Relaxed structures from a DFT study of interstitial H near the interface of pseudomorphic Si on Si0.75Ge0.25(001)

They can include metastable forms and reference structures, such as a clean host or a free molecule. Learned potentials proposed many of the starting structures, and made any amorphous part.

A periodic cell (Ge30HSi210, charge -1), relaxed in r2SCAN:
241
Lattice="12.287 0 0 0 12.287 0 0 0 32.6992" pbc="T T T"
Si 7.986 0.604 0.692
Si 11.669 1.87 0.699
Si 3.064 3.061 0.717
Si 6.74 4.325 0.695
Ge 10.436 5.522 0.718
Si 1.844 6.745 0.713
Si 5.517 7.999 0.708
Ge 9.205 9.218 0.714
Ge 0.632 10.405 0.695
Si 4.308 11.675 0.717
Si 6.156 6.165 2.049
Ge 0.011 0.025 2.086
Si 3.691 1.226 2.078
Ge 7.374 2.465 2.08
Si 11.067 3.666 2.103
Si 2.427 4.896 2.06
Si 9.835 7.373 2.111
Si 1.239 8.557 2.101
Si 4.903 9.832 2.078
Si 8.554 11.078 2.08
Si 0.604 4.314 3.448
Ge 4.286 5.546 3.429
Si 7.977 6.773 3.421
Si 3.068 9.225 3.445
Si 6.736 10.446 3.442
Si 1.878 0.615 3.457
Si 5.518 1.814 3.451
Si 9.243 3.058 3.466
Si 11.681 7.963 3.456
Ge 10.4 11.675 3.485
Ge 1.22 2.458 4.848
Ge 8.599 4.925 4.829
Si 0.002 6.137 4.833
Si 3.645 7.396 4.811
Si 7.36 8.595 4.77
Si 11.07 9.793 4.8
Si 2.49 11.074 4.801
Si 6.149 12.284 4.81
Si 9.809 1.256 4.876
Ge 4.902 3.655 4.861
Si 7.956 0.647 6.194
Si 11.64 1.845 6.244
Si 6.762 4.287 6.237
Si 10.467 5.519 6.211
Si 1.846 6.75 6.182
Ge 5.528 7.953 6.176
Ge 9.216 9.168 6.172
Ge 0.618 10.457 6.181
Si 4.308 11.722 6.161
Si 3.049 3.073 6.265
Si 1.219 8.577 7.537
Si 12.266 0.008 7.594
Si 3.682 1.22 7.577
Si 7.362 2.456 7.592
Si 11.032 3.693 7.592
Si 2.44 4.931 7.579
Si 6.13 6.105 7.592
Si 9.811 7.318 7.577
Ge 4.922 9.874 7.556
Ge 8.61 11.079 7.578
Si 1.845 0.562 8.905
Si 5.512 1.866 8.936
Si 0.578 4.361 8.916
Si 4.294 5.48 8.943
Si 7.978 6.708 8.926
Si 9.204 3.051 8.956
Ge 11.659 8.003 8.952
Ge 3.034 9.215 8.951
Si 6.765 10.45 8.953
Si 10.455 11.698 8.98
H 2.843 3.002 9.132
Si 1.575 2.578 10.068
Ge 6.179 0.029 10.319
Si 9.864 1.244 10.335
Si 4.916 3.676 10.337
Si 8.582 4.894 10.3
Si 0.012 6.15 10.327
Ge 3.7 7.326 10.345
Ge 7.383 8.582 10.316
Si 11.052 9.866 10.348
Si 2.391 11.063 10.318
Ge 11.851 1.859 11.561
Si 8.042 0.641 11.707
Si 6.766 4.299 11.677
Ge 10.426 5.554 11.68
Si 1.829 6.732 11.72
Si 5.55 7.946 11.725
Si 9.224 9.246 11.708
Si 0.604 10.443 11.711
Ge 4.255 11.694 11.688
Si 3.118 3.099 11.755
Si 7.402 2.478 13.044
Si 1.248 8.601 13.042
Si -0.001 -0.001 13.05
Si 3.649 1.247 13.094
Ge 11.078 3.649 13.06
Si 2.468 4.919 13.096
Si 6.158 6.117 13.076
Si 9.79 7.404 13.061
Ge 4.925 9.808 13.097
Si 8.614 11.08 13.07
Si 1.831 0.571 14.424
Ge 5.543 1.842 14.438
Si 9.197 3.104 14.434
Si 0.636 4.296 14.429
Si 4.309 5.538 14.443
Si 7.981 6.766 14.439
Ge 11.662 8.019 14.422
Si 10.465 11.668 14.415
Si 3.048 9.192 14.458
Si 6.797 10.456 14.455
Ge 9.815 1.233 15.801
Ge 1.242 2.441 15.811
Si 4.922 3.714 15.818
Si 8.597 4.929 15.801
Ge 0.015 6.126 15.828
Si 3.698 7.37 15.81
Si 7.384 8.606 15.803
Si 11.048 9.867 15.818
Si 2.452 11.044 15.8
Si 6.152 12.264 15.826
Si 7.965 0.601 17.192
Si 11.668 1.845 17.2
Si 3.106 3.081 17.183
Si 6.764 4.315 17.165
Si 10.42 5.518 17.185
Si 1.88 6.764 17.193
Si 5.539 7.998 17.158
Si 9.218 9.217 17.167
Si 0.613 10.451 17.166
Si 4.294 11.663 17.157
Si 3.698 1.225 18.519
Si 7.369 2.464 18.521
Si 11.051 3.686 18.538
Si 2.47 4.914 18.536
Si 6.147 6.154 18.52
Si 9.829 7.374 18.523
Si 1.234 8.609 18.523
Si 4.916 9.831 18.52
Si 8.6 11.051 18.532
Si 0.002 12.286 18.532
Si 1.849 0.618 19.874
Si 5.533 1.843 19.878
Si 9.209 3.068 19.883
Si 0.616 4.304 19.878
Si 4.31 5.534 19.882
Si 7.986 6.763 19.877
Si 11.677 7.986 19.872
Si 3.075 9.221 19.877
Si 6.755 10.442 19.88
Si 10.445 11.668 19.88
Si 6.147 0.001 21.23
Si 9.828 1.225 21.231
Si 1.23 2.459 21.227
Si 4.918 3.687 21.23
Si 8.598 4.917 21.229
Si 0.002 6.146 21.229
Si 3.687 7.376 21.23
Si 7.37 8.601 21.233
Si 11.06 9.826 21.229
Si 2.462 11.063 21.229
Si 7.988 0.611 22.584
Si 11.673 1.843 22.579
Si 3.072 3.075 22.579
Si 6.759 4.3 22.584
Si 10.444 5.529 22.578
Si 1.844 6.761 22.581
Si 5.528 7.987 22.584
Si 9.216 9.214 22.582
Si 0.616 10.445 22.579
Si 4.303 11.676 22.582
Si 0 0.001 23.932
Si 3.686 1.232 23.932
Si 7.374 2.455 23.934
Si 11.059 3.686 23.931
Si 2.457 4.917 23.932
Si 6.143 6.143 23.934
Si 9.83 7.371 23.933
Si 1.229 8.603 23.933
Si 4.915 9.832 23.933
Si 8.602 11.057 23.936
Si 1.842 0.617 25.283
Si 5.529 1.843 25.284
Si 9.216 3.07 25.284
Si 0.614 4.302 25.284
Si 4.3 5.529 25.284
Si 7.988 6.756 25.285
Si 11.672 7.987 25.285
Si 3.072 9.218 25.284
Si 6.758 10.443 25.286
Si 10.445 11.674 25.287
Si 6.141 -0.001 26.636
Si 9.83 1.229 26.64
Si 1.228 2.46 26.637
Si 4.914 3.685 26.635
Si 8.599 4.911 26.637
Si 12.285 6.144 26.638
Si 3.685 7.373 26.632
Si 7.373 8.599 26.636
Si 11.058 9.83 26.638
Si 2.457 11.062 26.635
Si 7.982 0.614 27.988
Si 11.674 1.846 27.991
Si 3.073 3.073 27.988
Si 6.754 4.297 27.988
Si 10.441 5.525 27.988
Si 1.844 6.76 27.986
Si 5.529 7.983 27.982
Si 9.215 9.216 27.989
Si 0.616 10.445 27.987
Si 4.298 11.674 27.989
Si 0.004 0.001 29.339
Si 3.685 1.232 29.343
Si 7.365 2.454 29.342
Si 11.057 3.687 29.348
Si 2.458 4.918 29.338
Si 6.134 6.14 29.337
Si 9.823 7.368 29.336
Si 1.231 8.603 29.338
Si 4.916 9.825 29.332
Si 8.599 11.061 29.342
Si 1.843 0.615 30.696
Si 5.524 1.845 30.702
Si 9.208 3.067 30.693
Si 0.62 4.303 30.693
Si 4.295 5.53 30.699
Si 7.975 6.758 30.684
Si 11.671 7.98 30.678
Si 3.08 9.21 30.69
Si 6.752 10.445 30.689
Si 10.446 11.68 30.687
Si 1.229 2.46 32.049
Si 8.571 4.91 32.03
Si 0.017 6.152 32.038
Si 7.341 8.594 32.033
Si 11.055 9.824 32.012
Si 2.494 11.062 32.033
Si 6.142 12.285 32.049
Si 9.831 1.229 32.053
Si 4.9 3.687 32.057
Si 3.681 7.371 32.057

A periodic cell (Ge30HSi210, charge +1), relaxed in HSE06:
241
Lattice="12.287 0 0 0 12.287 0 0 0 32.6992" pbc="T T T"
Si 7.983 0.602 0.673
Si 11.663 1.873 0.675
Si 3.06 3.06 0.697
Si 6.734 4.329 0.675
Ge 10.43 5.527 0.697
Si 1.841 6.739 0.689
Si 5.516 7.999 0.694
Ge 9.2 9.218 0.702
Ge 0.63 10.4 0.674
Si 4.305 11.67 0.701
Si 2.424 4.893 2.038
Si 6.16 6.167 2.033
Ge 0.001 0.023 2.057
Si 3.686 1.224 2.053
Ge 7.374 2.467 2.055
Si 11.056 3.667 2.077
Si 9.835 7.375 2.1
Si 1.229 8.545 2.076
Si 4.897 9.828 2.066
Si 8.543 11.081 2.066
Si 1.872 0.611 3.423
Si 5.514 1.811 3.42
Si 9.239 3.059 3.446
Si 0.59 4.325 3.415
Ge 4.284 5.551 3.408
Si 7.979 6.775 3.407
Si 11.682 7.963 3.446
Si 3.057 9.197 3.416
Si 6.727 10.448 3.432
Ge 10.395 11.675 3.467
Si 2.452 11.046 4.747
Si 6.14 0.011 4.794
Ge 1.183 2.455 4.803
Ge 4.925 3.657 4.83
Ge 8.612 4.927 4.816
Si 0 6.134 4.822
Si 3.639 7.386 4.808
Si 7.358 8.597 4.753
Si 11.064 9.794 4.787
Si 9.798 1.257 4.854
Si 4.282 11.655 6.091
Si 7.957 0.636 6.183
Si 11.624 1.846 6.229
Si 3.022 3.131 6.189
Si 6.766 4.309 6.223
Si 10.477 5.519 6.212
Si 1.835 6.746 6.182
Ge 5.528 7.961 6.161
Ge 9.215 9.158 6.159
Ge 0.611 10.453 6.176
Si 3.377 1.136 7.341
Si 7.455 2.494 7.549
Si 1.212 8.573 7.534
Si 12.237 0.014 7.581
Si 11.081 3.697 7.59
Si 2.45 4.934 7.588
Si 6.146 6.12 7.582
Si 9.814 7.315 7.574
Ge 4.915 9.872 7.564
Ge 8.614 11.071 7.564
H 4.642 1.434 8.273
Si 4.311 5.508 8.928
Si 7.984 6.716 8.925
Ge 3.023 9.219 8.947
Si 6.775 10.45 8.942
Si 1.766 0.612 8.961
Si 9.257 3.078 8.963
Si 0.625 4.316 8.954
Ge 11.66 7.99 8.953
Si 10.452 11.675 8.98
Si 5.846 1.98 9.167
Si 9.839 1.226 10.317
Si 1.268 2.491 10.302
Si 8.578 4.903 10.302
Si 0.031 6.14 10.331
Ge 7.388 8.586 10.322
Si 2.403 11.078 10.316
Si 4.917 3.749 10.384
Ge 3.695 7.337 10.357
Si 11.059 9.853 10.357
Ge 6.228 12.267 10.394
Ge 11.711 1.816 11.692
Si 3.073 3.079 11.708
Si 6.783 4.323 11.722
Ge 10.427 5.568 11.679
Si 1.829 6.737 11.732
Si 5.556 7.95 11.732
Si 9.23 9.25 11.718
Si 0.617 10.44 11.709
Ge 4.253 11.695 11.711
Si 8.076 0.636 11.769
Si 3.651 1.258 13.091
Si 7.402 2.484 13.072
Ge 11.065 3.698 13.11
Si 2.474 4.915 13.081
Si 6.163 6.139 13.107
Si 9.794 7.413 13.074
Si 1.257 8.606 13.054
Ge 4.931 9.803 13.115
Si 8.635 11.064 13.107
Si 0.022 12.246 13.097
Si 1.851 0.579 14.446
Si 0.661 4.3 14.447
Si 4.309 5.532 14.449
Ge 11.669 8.025 14.434
Ge 5.536 1.852 14.456
Si 9.189 3.108 14.47
Si 7.992 6.776 14.459
Si 3.052 9.193 14.475
Si 6.802 10.458 14.475
Si 10.47 11.663 14.454
Ge 9.817 1.235 15.828
Ge 1.248 2.442 15.834
Si 4.923 3.723 15.837
Si 8.598 4.941 15.825
Ge 0.026 6.133 15.843
Si 3.698 7.365 15.819
Si 7.388 8.61 15.822
Si 11.06 9.863 15.846
Si 2.462 11.044 15.817
Si 6.148 12.266 15.839
Si 7.958 0.603 17.209
Si 11.671 1.849 17.222
Si 3.112 3.085 17.204
Si 6.766 4.319 17.182
Si 10.428 5.521 17.2
Si 1.888 6.767 17.21
Si 5.54 7.995 17.168
Si 9.222 9.221 17.184
Si 0.623 10.456 17.184
Si 4.298 11.664 17.175
Si 0.006 0 18.548
Si 3.701 1.226 18.534
Si 7.369 2.467 18.535
Si 6.149 6.157 18.533
Si 9.835 7.378 18.536
Si 1.241 8.612 18.538
Si 4.917 9.828 18.53
Si 8.599 11.053 18.546
Si 11.054 3.691 18.555
Si 2.473 4.917 18.553
Si 1.853 0.621 19.886
Si 5.535 1.845 19.891
Si 9.211 3.071 19.893
Si 0.619 4.308 19.891
Si 4.313 5.536 19.894
Si 7.99 6.766 19.886
Si 11.681 7.99 19.882
Si 3.079 9.222 19.889
Si 6.756 10.441 19.89
Si 10.445 11.671 19.89
Si 6.148 0.001 21.237
Si 9.829 1.227 21.239
Si 1.232 2.461 21.236
Si 4.919 3.689 21.24
Si 8.6 4.919 21.236
Si 0.004 6.149 21.238
Si 3.69 7.378 21.239
Si 7.372 8.602 21.241
Si 11.061 9.829 21.237
Si 2.464 11.065 21.238
Si 7.989 0.612 22.588
Si 11.674 1.845 22.584
Si 3.073 3.077 22.585
Si 6.761 4.302 22.588
Si 10.445 5.532 22.583
Si 1.846 6.763 22.587
Si 5.53 7.989 22.59
Si 9.217 9.216 22.587
Si 0.617 10.448 22.583
Si 4.304 11.678 22.587
Si 0 0.003 23.934
Si 3.686 1.233 23.934
Si 7.374 2.456 23.935
Si 11.059 3.688 23.933
Si 2.457 4.918 23.934
Si 6.143 6.144 23.936
Si 9.83 7.372 23.934
Si 1.229 8.605 23.935
Si 4.916 9.833 23.935
Si 8.603 11.058 23.938
Si 1.842 0.619 25.282
Si 5.529 1.844 25.282
Si 9.216 3.071 25.283
Si 0.613 4.304 25.283
Si 4.299 5.53 25.283
Si 7.987 6.757 25.284
Si 11.672 7.989 25.283
Si 3.071 9.22 25.282
Si 6.758 10.444 25.285
Si 10.445 11.675 25.285
Si 6.14 0 26.632
Si 9.828 1.23 26.636
Si 1.227 2.461 26.633
Si 4.913 3.686 26.63
Si 8.597 4.911 26.632
Si 12.284 6.145 26.633
Si 3.683 7.375 26.628
Si 7.373 8.6 26.631
Si 11.057 9.831 26.633
Si 2.456 11.063 26.63
Si 7.981 0.614 27.98
Si 11.672 1.846 27.983
Si 3.072 3.074 27.98
Si 6.752 4.297 27.981
Si 10.439 5.525 27.98
Si 1.842 6.761 27.978
Si 5.527 7.984 27.974
Si 9.213 9.217 27.981
Si 0.615 10.446 27.979
Si 4.296 11.675 27.982
Si 0.002 0.001 29.328
Si 3.682 1.232 29.333
Si 7.362 2.454 29.332
Si 11.053 3.686 29.336
Si 2.456 4.919 29.327
Si 6.131 6.14 29.325
Si 9.82 7.368 29.324
Si 1.229 8.604 29.328
Si 4.914 9.825 29.321
Si 8.596 11.061 29.331
Si 1.842 0.615 30.682
Si 5.521 1.844 30.69
Si 9.203 3.067 30.679
Si 0.617 4.302 30.676
Si 4.292 5.531 30.686
Si 7.97 6.759 30.669
Si 11.667 7.98 30.664
Si 3.079 9.209 30.676
Si 6.749 10.445 30.676
Si 10.443 11.68 30.672
Si 9.826 1.228 32.033
Si 1.225 2.46 32.031
Si 4.896 3.688 32.04
Si 8.565 4.911 32.011
Si 0.013 6.15 32.018
Si 3.68 7.371 32.044
Si 7.337 8.593 32.018
Si 11.048 9.824 31.995
Si 2.493 11.061 32.016
Si 6.138 12.283 32.035

A periodic cell (Ge30HSi210, net moment 1 μB), relaxed in HSE06:
241
Lattice="12.287 0 0 0 12.287 0 0 0 32.6992" pbc="T T T"
Si 7.978 0.601 0.678
Si 11.657 1.87 0.678
Si 3.054 3.056 0.701
Si 6.729 4.326 0.679
Ge 10.418 5.527 0.693
Si 1.833 6.732 0.686
Si 5.511 7.996 0.698
Ge 9.195 9.218 0.707
Ge 0.624 10.398 0.677
Si 4.3 11.668 0.706
Si 2.415 4.891 2.038
Si 6.152 6.163 2.038
Ge 12.285 0.022 2.063
Si 3.68 1.221 2.058
Ge 7.365 2.464 2.064
Si 11.042 3.669 2.071
Si 9.829 7.373 2.103
Si 1.221 8.536 2.07
Si 4.89 9.823 2.069
Si 8.537 11.079 2.073
Si 1.867 0.609 3.431
Si 5.506 1.808 3.431
Si 0.573 4.326 3.404
Ge 4.277 5.541 3.414
Si 7.973 6.771 3.413
Si 11.678 7.961 3.448
Si 3.044 9.189 3.41
Si 6.719 10.448 3.438
Si 9.234 3.057 3.451
Ge 10.39 11.676 3.475
Si 2.452 11.036 4.745
Si 6.13 0.006 4.805
Ge 1.173 2.465 4.793
Ge 4.912 3.65 4.846
Ge 8.607 4.924 4.824
Si 12.284 6.132 4.821
Si 3.636 7.382 4.807
Si 7.352 8.594 4.756
Si 11.062 9.792 4.792
Si 9.794 1.258 4.864
Si 4.261 11.656 6.089
Si 7.946 0.645 6.189
Si 11.629 1.844 6.231
Si 2.998 3.106 6.184
Si 6.765 4.295 6.231
Si 10.48 5.515 6.215
Si 1.835 6.738 6.185
Ge 5.522 7.956 6.166
Ge 9.209 9.159 6.162
Ge 0.61 10.454 6.179
Si 3.346 1.116 7.317
Si 1.212 8.571 7.532
Si 12.232 0.011 7.589
Si 7.465 2.497 7.573
Si 11.098 3.698 7.594
Si 2.465 4.923 7.582
Si 6.147 6.114 7.583
Si 9.814 7.314 7.574
Ge 4.91 9.876 7.557
Ge 8.597 11.072 7.566
H 4.626 1.529 8.26
Si 1.763 0.607 8.941
Si 4.319 5.498 8.935
Si 7.986 6.714 8.927
Ge 3.023 9.222 8.947
Si 6.763 10.454 8.946
Si 9.268 3.08 8.956
Si 0.644 4.315 8.951
Ge 11.662 7.988 8.953
Si 10.439 11.673 8.975
Si 5.882 1.998 9.194
Si 9.835 1.226 10.313
Si 1.281 2.482 10.295
Si 8.581 4.899 10.301
Si 0.039 6.136 10.329
Ge 7.389 8.589 10.319
Si 2.403 11.087 10.311
Si 4.949 3.751 10.396
Ge 3.702 7.337 10.351
Si 11.058 9.855 10.353
Ge 6.24 12.281 10.392
Ge 11.717 1.814 11.68
Si 3.087 3.083 11.696
Si 6.788 4.337 11.732
Ge 10.43 5.569 11.674
Si 1.837 6.737 11.729
Si 5.56 7.951 11.733
Si 9.232 9.252 11.718
Si 0.62 10.44 11.702
Ge 4.263 11.697 11.697
Si 8.077 0.631 11.768
Si 1.263 8.608 13.05
Si 3.658 1.26 13.081
Si 7.408 2.486 13.065
Ge 11.07 3.696 13.103
Si 2.483 4.913 13.076
Si 6.178 6.149 13.117
Si 9.799 7.415 13.072
Ge 4.937 9.81 13.11
Si 8.647 11.068 13.111
Si 0.028 12.247 13.092
Si 1.858 0.581 14.438
Ge 5.542 1.855 14.45
Si 0.667 4.3 14.44
Si 4.316 5.536 14.448
Ge 11.675 8.027 14.431
Si 9.192 3.109 14.465
Si 8.001 6.787 14.468
Si 3.059 9.195 14.47
Si 6.81 10.461 14.473
Si 10.48 11.662 14.456
Ge 9.822 1.236 15.825
Ge 1.253 2.443 15.828
Si 4.928 3.723 15.833
Si 8.604 4.943 15.822
Ge 0.031 6.132 15.838
Si 3.702 7.367 15.816
Si 7.397 8.618 15.826
Si 11.069 9.864 15.847
Si 2.467 11.046 15.812
Si 6.154 12.27 15.835
Si 7.963 0.605 17.206
Si 11.677 1.85 17.218
Si 3.116 3.086 17.2
Si 6.77 4.321 17.178
Si 10.433 5.522 17.197
Si 1.892 6.768 17.208
Si 5.545 7.997 17.165
Si 9.229 9.227 17.187
Si 0.631 10.457 17.184
Si 4.303 11.666 17.171
Si 0.01 0.002 18.546
Si 3.705 1.227 18.531
Si 7.373 2.469 18.533
Si 2.476 4.918 18.55
Si 6.152 6.158 18.53
Si 9.839 7.379 18.535
Si 1.246 8.612 18.537
Si 4.921 9.83 18.528
Si 8.604 11.058 18.547
Si 11.059 3.692 18.553
Si 1.856 0.622 19.885
Si 5.538 1.846 19.888
Si 9.214 3.072 19.892
Si 0.623 4.308 19.889
Si 4.316 5.537 19.892
Si 7.993 6.767 19.884
Si 11.684 7.991 19.881
Si 3.083 9.223 19.889
Si 6.759 10.442 19.888
Si 10.45 11.674 19.89
Si 6.15 0.001 21.236
Si 9.832 1.229 21.239
Si 1.234 2.462 21.235
Si 4.921 3.689 21.238
Si 8.602 4.92 21.234
Si 0.006 6.15 21.237
Si 3.692 7.378 21.238
Si 7.374 8.602 21.239
Si 11.063 9.83 21.236
Si 2.466 11.065 21.236
Si 7.991 0.612 22.587
Si 11.676 1.846 22.584
Si 3.075 3.078 22.585
Si 6.762 4.302 22.587
Si 10.447 5.532 22.582
Si 1.847 6.763 22.586
Si 5.532 7.989 22.589
Si 9.219 9.216 22.586
Si 0.619 10.448 22.583
Si 4.306 11.678 22.586
Si 0 0.003 23.934
Si 3.686 1.233 23.934
Si 7.374 2.456 23.934
Si 11.059 3.688 23.933
Si 2.457 4.918 23.934
Si 6.144 6.144 23.936
Si 9.83 7.372 23.934
Si 1.229 8.605 23.934
Si 4.916 9.833 23.935
Si 8.602 11.057 23.937
Si 1.842 0.619 25.283
Si 5.529 1.844 25.282
Si 9.215 3.07 25.283
Si 0.613 4.304 25.284
Si 4.299 5.53 25.283
Si 7.987 6.756 25.284
Si 11.671 7.988 25.284
Si 3.071 9.22 25.282
Si 6.757 10.444 25.284
Si 10.444 11.674 25.285
Si 6.138 -0.001 26.632
Si 9.826 1.228 26.636
Si 1.225 2.46 26.634
Si 4.911 3.685 26.631
Si 8.595 4.91 26.633
Si 12.282 6.144 26.634
Si 3.681 7.374 26.628
Si 7.37 8.599 26.631
Si 11.056 9.83 26.634
Si 2.454 11.062 26.631
Si 7.978 0.613 27.981
Si 11.669 1.844 27.984
Si 3.07 3.073 27.982
Si 6.75 4.296 27.982
Si 10.436 5.524 27.981
Si 1.84 6.761 27.98
Si 5.524 7.984 27.974
Si 9.21 9.216 27.982
Si 0.613 10.445 27.98
Si 4.294 11.674 27.984
Si 12.285 0 29.33
Si 3.679 1.231 29.335
Si 7.358 2.452 29.334
Si 11.049 3.683 29.336
Si 2.452 4.917 29.328
Si 6.126 6.14 29.326
Si 9.816 7.366 29.325
Si 1.226 8.603 29.33
Si 4.911 9.825 29.323
Si 8.592 11.059 29.332
Si 1.838 0.613 30.685
Si 5.517 1.842 30.694
Si 9.199 3.065 30.681
Si 0.612 4.298 30.676
Si 4.288 5.529 30.688
Si 7.964 6.759 30.669
Si 11.663 7.978 30.665
Si 3.076 9.208 30.679
Si 6.745 10.444 30.679
Si 10.439 11.678 30.674
Si 9.821 1.226 32.037
Si 1.22 2.458 32.034
Si 4.89 3.686 32.044
Si 8.555 4.911 32.01
Si 0.006 6.145 32.017
Si 3.675 7.369 32.046
Si 7.332 8.591 32.022
Si 11.043 9.822 31.997
Si 2.488 11.059 32.02
Si 6.133 12.281 32.039
